Relaxed structures: GaAs0.5Sb0.5/In0.25Al0.75As on InP(001)

Each layer is strained to the substrate's lattice, and an alloy is one quasirandom cell.

A superlattice of the two layers (Al17As38Ga24In7Sb10), relaxed in r2SCAN:
96
Lattice="8.3226 0 0 0 8.3226 0 0 0 34.5528" pbc="T T T"
Ga 8.28 0.028 0.826
Ga 8.209 4.131 0.771
Ga 4.2 0.003 0.87
Ga 4.28 4.161 0.857
As 2.06 0.022 2.196
As 6.26 0.014 2.265
As 6.274 4.145 2.286
Sb 2.057 4.15 2.254
Ga 6.318 6.249 3.609
Ga 2.075 1.968 3.727
Ga 6.255 2.069 3.671
Ga 1.987 6.366 3.665
As 4.186 2.034 5.077
As 8.305 2.045 5.08
Sb 4.174 6.271 5.126
As 8.294 6.283 5.077
Ga 0 4.161 6.4
Ga 8.24 0.007 6.506
Ga 4.158 4.031 6.511
Ga 4.269 0.114 6.619
Sb 2.056 0.037 8.047
As 6.291 0.046 8.018
Sb 2.044 4.119 8.041
Sb 6.276 4.132 8.03
Ga 6.249 6.366 9.441
Ga 6.352 1.971 9.556
Ga 2.083 6.241 9.559
Ga 1.96 2.074 9.675
Sb 4.191 2.035 11.075
As 8.28 2.032 11.094
Sb 4.203 6.292 11.074
Sb 8.289 6.27 11.078
Ga 8.213 4.048 12.499
Ga -0.001 0.093 12.626
Ga 4.291 4.16 12.567
Ga 4.157 0.007 12.73
As 6.275 0.028 14.046
Sb 2.075 4.137 13.972
As 6.268 4.125 14.004
As 2.044 0.038 14.078
Ga 6.332 6.226 15.346
Ga 1.981 6.307 15.448
Ga 2.098 2.031 15.547
Ga 6.237 2.089 15.451
As 8.293 2.165 16.835
As 8.281 6.157 16.839
As 4.204 2.067 16.916
Sb 4.196 6.254 16.88
In 8.254 0.008 18.317
Al 8.283 4.149 18.291
Al 4.224 0.096 18.396
Al 4.198 4.064 18.366
As 2.06 4.14 19.607
As 2.158 0.02 19.695
As 6.258 4.136 19.79
As 6.161 0.027 19.915
In 2.095 6.221 21.206
Al 6.227 6.221 21.197
In 2.068 2.101 21.251
Al 6.244 2.104 21.267
As 4.252 2.093 22.729
As 8.223 2.084 22.743
As 4.273 6.229 22.685
As 8.211 6.24 22.663
Al 4.201 4.179 24.053
Al 8.273 4.187 24.061
Al 4.206 8.304 24.054
Al 8.275 8.298 24.061
As 2.088 4.263 25.335
As 2.081 8.223 25.358
As 6.224 4.166 25.47
As 6.239 8.32 25.492
In 2.101 2.096 26.833
Al 6.225 2.096 26.841
Al 2.097 6.227 26.825
Al 6.226 6.229 26.842
As 8.315 6.144 28.164
As 4.172 6.24 28.242
As 4.272 2.082 28.337
As 8.215 2.179 28.255
Al 4.205 4.184 29.663
Al 8.271 4.184 29.667
Al 4.203 8.3 29.658
In 8.275 8.3 29.671
As 2.079 4.171 30.928
As 2.184 8.315 31.026
As 6.233 4.187 31.135
As 6.13 8.302 31.197
In 2.114 2.11 32.541
Al 6.21 2.083 32.517
In 2.097 6.215 32.569
Al 6.222 6.243 32.566
As 4.276 2.091 34.043
As 8.212 2.067 33.951
As 8.215 6.253 34.013
As 4.269 6.235 34.058
